Relaxed surfaces of MgRuGe (P4/nmm)

Miller indices refer to the conventional cell with roughly a = 4.2 Å, c = 6.0 Å. A slab's termination, or an adsorbate's site, needn't be the most stable one. Unless it was free, the lattice is the bulk crystal's, which may come from another functional.

A (001) slab (4 Ge, 4 Mg and 4 Ru atoms), relaxed in RPBE:
12
Lattice="4.207 0 0 0 4.207 0 0 0 24.3594" pbc="T T F"
Mg 1.052 1.052 7.386
Ge 3.155 3.155 7.707
Ru 3.155 1.052 9.12
Ru 1.052 3.155 9.12
Ge 1.052 1.052 10.53
Mg 3.155 3.155 11.026
Mg 1.052 1.052 13.334
Ge 3.155 3.155 13.829
Ru 3.155 1.052 15.24
Ru 1.052 3.155 15.24
Ge 1.052 1.052 16.652
Mg 3.155 3.155 16.973

A (001) slab with CO added as an adsorbate (1 C, 16 Ge, 16 Mg, 1 O and 16 Ru atoms), relaxed in RPBE with the first 24 atoms held:
50
Lattice="8.414 0 0 0 8.414 0 0 0 24.3594" pbc="T T F"
Mg 1.052 1.052 6.136
Mg 5.259 1.052 6.136
Mg 1.052 5.259 6.136
Mg 5.259 5.259 6.136
Ge 3.155 3.155 6.457
Ge 7.362 3.155 6.457
Ge 3.155 7.362 6.457
Ge 7.362 7.362 6.457
Ru 3.155 1.052 7.87
Ru 7.362 1.052 7.87
Ru 1.052 3.155 7.87
Ru 5.259 3.155 7.87
Ru 3.155 5.259 7.87
Ru 7.362 5.259 7.87
Ru 1.052 7.362 7.87
Ru 5.259 7.362 7.87
Ge 1.052 1.052 9.28
Ge 5.259 1.052 9.28
Ge 1.052 5.259 9.28
Ge 5.259 5.259 9.28
Mg 3.155 3.155 9.776
Mg 7.362 3.155 9.776
Mg 3.155 7.362 9.776
Mg 7.362 7.362 9.776
Mg 1.05 1.05 12.074
Mg 5.26 1.05 12.074
Mg 1.05 5.261 12.074
Mg 5.26 5.261 12.074
Ge 3.155 3.156 12.568
Ge 7.362 3.155 12.574
Ge 3.155 7.362 12.574
Ge 7.362 7.363 12.571
Ru 3.155 1.062 13.982
Ru 7.362 1.051 13.983
Ru 1.062 3.156 13.982
Ru 5.248 3.156 13.982
Ru 3.155 5.248 13.983
Ru 7.362 5.26 13.982
Ru 1.051 7.362 13.983
Ru 5.26 7.362 13.983
Ge 1.056 1.056 15.373
Ge 5.254 1.056 15.373
Ge 1.055 5.255 15.373
Ge 5.255 5.255 15.373
Mg 7.362 3.156 15.705
Mg 3.155 7.363 15.705
Mg 7.362 7.362 15.71
Mg 3.155 3.155 15.803
C 3.155 3.131 18.06
O 3.155 3.119 19.209

A (001) slab with CO added as an adsorbate (1 C, 16 Ge, 16 Mg, 1 O and 16 Ru atoms), relaxed in RPBE with the first 24 atoms held:
50
Lattice="8.414 0 0 0 8.414 0 0 0 24.3594" pbc="T T F"
Mg 1.052 1.052 6.136
Mg 5.259 1.052 6.136
Mg 1.052 5.259 6.136
Mg 5.259 5.259 6.136
Ge 3.155 3.155 6.457
Ge 7.362 3.155 6.457
Ge 3.155 7.362 6.457
Ge 7.362 7.362 6.457
Ru 3.155 1.052 7.87
Ru 7.362 1.052 7.87
Ru 1.052 3.155 7.87
Ru 5.259 3.155 7.87
Ru 3.155 5.259 7.87
Ru 7.362 5.259 7.87
Ru 1.052 7.362 7.87
Ru 5.259 7.362 7.87
Ge 1.052 1.052 9.28
Ge 5.259 1.052 9.28
Ge 1.052 5.259 9.28
Ge 5.259 5.259 9.28
Mg 3.155 3.155 9.776
Mg 7.362 3.155 9.776
Mg 3.155 7.362 9.776
Mg 7.362 7.362 9.776
Mg 1.056 1.037 12.079
Mg 5.246 1.046 12.063
Mg 5.253 5.245 12.084
Mg 1.051 5.267 12.06
Ge 3.187 3.139 12.585
Ge 7.343 3.148 12.573
Ge 7.353 7.345 12.564
Ge 3.163 7.355 12.577
Ru 1.055 3.167 13.932
Ru 3.174 1.05 14.015
Ru 7.331 1.053 13.967
Ru 5.271 3.143 14.037
Ru 3.157 5.238 13.989
Ru 7.351 5.235 13.988
Ru 1.05 7.35 13.96
Ru 5.26 7.355 13.978
Ge 1.028 1.052 15.289
Ge 1.041 5.261 15.333
Ge 5.269 1.04 15.411
Ge 5.259 5.252 15.401
Mg 3.16 7.336 15.703
Mg 7.358 7.35 15.696
Mg 3.142 3.143 15.832
Mg 7.425 3.123 15.879
C 0.807 2.562 17.204
O 1.862 2.805 17.742
